Relaxed structures: P2/c YTaO4(010) on P-3m1 La2O3(0001)

2 cells of YTaO4(010) on 4 of La2O3(0001), with [101] along [1-100]; the film is strained by +2.0% and −2.6% in the plane and +0.2% along its normal. The learned potential PET-MAD placed the film on the substrate, for up to three pairs of terminations. DFT then relaxed up to 6 Å on each side of the interface, with the rest of the substrate held and the rest of the film rigid, and the same atoms of each slab alone.

The interface (24 La, 100 O, 16 Ta and 16 Y atoms), relaxed in r2SCAN+rVV10:
156
Lattice="0 6.7967 0 -7.8482 0 0 0 0 53.76" pbc="T T F"
O -3.925 2.262 7.328
O -0.001 2.262 7.328
O -5.888 5.66 7.328
O -1.963 5.66 7.328
La -5.889 1.127 7.956
La -1.965 1.127 7.956
La -3.927 4.525 7.956
La -0.003 4.525 7.956
O -7.846 0.007 9.491
O -3.921 0.007 9.491
O -5.883 3.405 9.491
O -1.959 3.405 9.491
La -3.927 2.263 10.985
La -0.003 2.263 10.985
La -5.889 5.662 10.985
La -1.965 5.662 10.985
O -5.884 1.134 11.659
O -1.96 1.134 11.659
O -7.846 4.532 11.659
O -3.922 4.532 11.659
O -3.924 2.266 13.425
O 0 2.266 13.425
O -5.886 5.664 13.425
O -1.962 5.664 13.425
La -5.886 1.133 14.083
La -1.962 1.133 14.083
La -3.924 4.531 14.083
La 0 4.531 14.083
O -3.924 0 15.573
O 0 0 15.573
O -5.886 3.398 15.573
O -1.962 3.398 15.573
La -3.924 2.266 17.064
La 0 2.266 17.064
La -5.886 5.664 17.064
La -1.962 5.664 17.064
O -5.886 1.133 17.722
O -1.962 1.133 17.722
O -3.924 4.531 17.722
O 0 4.531 17.722
O -0.049 2.207 19.464
O -5.838 5.606 19.464
O -3.897 2.328 19.642
O -1.988 5.728 19.641
La -5.926 1.085 20.152
La -1.96 1.198 20.244
La -7.81 4.485 20.156
La -3.926 4.596 20.244
O -4.435 0.138 21.718
O -1.45 3.535 21.719
O -6.105 3.137 21.805
O -7.629 6.536 21.812
O -2.073 1.066 22.914
O -3.815 4.461 22.898
La -4.101 2.181 23.086
La -1.791 5.581 23.098
La -0.036 2.206 23.222
La -5.846 5.606 23.227
O -5.925 0.971 24.309
O -7.811 4.38 24.312
O -1.105 2.193 25.528
O -4.501 2.884 25.522
O -4.693 5.631 25.522
O -1.439 6.248 25.546
Y -5.051 0.865 26.341
Y -0.83 4.239 26.346
Ta -4.775 4.247 26.749
Ta -1.105 0.811 26.76
O -7.017 0.804 27.37
O -6.701 4.222 27.362
O -2.923 0.856 27.466
O -2.966 4.254 27.474
O -1.098 2.438 28.205
O -4.799 2.618 28.196
O -5.007 5.882 28.183
O -0.858 5.967 28.167
Ta -6.851 5.933 28.849
Ta -2.948 2.537 28.889
Y -6.87 2.535 29.232
Y -2.936 5.933 29.253
O -6.494 0.496 30.061
O -3.315 1.179 30.109
O -2.564 3.894 30.109
O -7.234 4.572 30.057
O -0.603 2.194 30.966
O -5.274 2.877 30.967
O -4.527 5.592 30.966
O -1.349 6.276 30.967
Y -4.901 0.836 31.817
Y -0.977 4.235 31.817
Ta -0.976 0.837 32.198
Ta -4.9 4.235 32.198
O -6.976 0.79 32.914
O -2.826 0.883 32.917
O -3.052 4.189 32.914
O -6.75 4.282 32.917
O -1.088 2.491 33.595
O -4.788 2.583 33.597
O -5.012 5.889 33.595
O -0.864 5.981 33.597
Ta -2.937 2.535 34.313
Ta -6.861 5.933 34.313
Y -6.864 2.535 34.694
Y -2.939 5.934 34.694
O -6.487 0.496 35.542
O -3.31 1.179 35.546
O -2.562 3.894 35.542
O -7.234 4.578 35.546
O -0.603 2.194 36.407
O -5.274 2.877 36.408
O -4.527 5.592 36.407
O -1.349 6.276 36.408
Y -4.901 0.836 37.258
Y -0.977 4.235 37.258
Ta -0.976 0.837 37.639
Ta -4.9 4.235 37.639
O -6.976 0.79 38.355
O -2.826 0.883 38.358
O -3.052 4.189 38.355
O -6.75 4.282 38.358
O -1.088 2.491 39.036
O -4.788 2.583 39.038
O -5.012 5.889 39.036
O -0.864 5.981 39.038
Ta -2.937 2.535 39.754
Ta -6.861 5.933 39.754
Y -6.864 2.535 40.135
Y -2.939 5.934 40.135
O -6.487 0.496 40.984
O -3.31 1.179 40.987
O -2.562 3.894 40.984
O -7.234 4.578 40.987
O -0.605 2.201 41.876
O -5.272 2.87 41.875
O -4.529 5.6 41.876
O -1.348 6.269 41.875
Y -4.902 0.837 42.717
Y -0.978 4.236 42.717
Ta -0.979 0.837 43.082
Ta -4.903 4.236 43.082
O -6.981 0.786 43.755
O -2.826 0.889 43.758
O -3.057 4.185 43.755
O -6.75 4.287 43.758
O -4.801 2.546 44.572
O -1.079 2.527 44.573
O -5.003 5.925 44.573
O -0.877 5.944 44.572
Ta -2.939 2.536 45.3
Ta -6.863 5.935 45.3
Y -6.865 2.537 45.458
Y -2.941 5.936 45.458
O -6.817 0.579 46.437
O -2.983 1.097 46.439
O -2.893 3.978 46.437
O -6.907 4.495 46.439

The strained slab of P2/c YTaO4(010) alone (64 O, 16 Ta and 16 Y atoms), relaxed in r2SCAN+rVV10:
96
Lattice="0 6.7967 0 -7.8482 0 0 0 0 34.56" pbc="T T F"
O -0.937 2.279 6.827
O -4.94 2.794 6.827
O -4.86 5.677 6.827
O -1.016 6.193 6.827
Y -4.901 0.837 7.793
Y -0.977 4.236 7.793
Ta -0.976 0.838 7.96
Ta -4.9 4.236 7.96
O -6.958 0.822 8.683
O -2.843 0.853 8.683
O -3.034 4.221 8.684
O -6.768 4.251 8.683
O -1.085 2.483 9.501
O -4.792 2.59 9.502
O -5.01 5.881 9.501
O -0.868 5.988 9.502
Ta -2.939 2.536 10.168
Ta -6.863 5.934 10.168
Y -6.863 2.536 10.538
Y -2.939 5.935 10.538
O -6.494 0.502 11.377
O -3.307 1.172 11.378
O -2.57 3.9 11.378
O -7.231 4.571 11.378
O -0.603 2.194 12.27
O -5.273 2.877 12.271
O -4.527 5.593 12.27
O -1.349 6.276 12.271
Y -4.901 0.837 13.12
Y -0.977 4.235 13.12
Ta -0.976 0.837 13.501
Ta -4.9 4.235 13.501
O -6.976 0.791 14.217
O -2.826 0.884 14.22
O -3.052 4.189 14.217
O -6.75 4.282 14.22
O -1.088 2.491 14.898
O -4.788 2.583 14.901
O -5.012 5.889 14.898
O -0.864 5.981 14.901
Ta -2.937 2.535 15.617
Ta -6.861 5.934 15.617
Y -6.863 2.536 15.998
Y -2.939 5.934 15.998
O -6.486 0.496 16.846
O -3.31 1.18 16.85
O -2.562 3.894 16.846
O -7.234 4.578 16.85
O -0.603 2.194 17.711
O -5.273 2.877 17.712
O -4.527 5.593 17.711
O -1.349 6.276 17.712
Y -4.901 0.837 18.561
Y -0.977 4.235 18.561
Ta -0.976 0.837 18.943
Ta -4.9 4.235 18.943
O -6.976 0.791 19.659
O -2.826 0.884 19.661
O -3.052 4.189 19.659
O -6.75 4.282 19.661
O -1.088 2.491 20.339
O -4.788 2.583 20.342
O -5.012 5.889 20.339
O -0.864 5.981 20.342
Ta -2.937 2.535 21.058
Ta -6.861 5.934 21.058
Y -6.863 2.536 21.439
Y -2.939 5.934 21.439
O -6.486 0.496 22.287
O -3.31 1.18 22.291
O -2.562 3.894 22.287
O -7.234 4.578 22.291
O -0.605 2.202 23.179
O -5.272 2.87 23.179
O -4.529 5.6 23.179
O -1.348 6.269 23.179
Y -4.902 0.838 24.02
Y -0.978 4.236 24.02
Ta -0.979 0.838 24.385
Ta -4.903 4.236 24.385
O -6.98 0.787 25.058
O -2.826 0.889 25.061
O -3.056 4.185 25.058
O -6.75 4.287 25.061
O -4.801 2.546 25.876
O -1.079 2.527 25.876
O -5.003 5.926 25.876
O -0.877 5.945 25.876
Ta -2.939 2.537 26.604
Ta -6.863 5.935 26.604
Y -6.864 2.538 26.761
Y -2.94 5.936 26.761
O -6.817 0.58 27.741
O -2.983 1.097 27.743
O -2.893 3.978 27.741
O -6.907 4.495 27.743
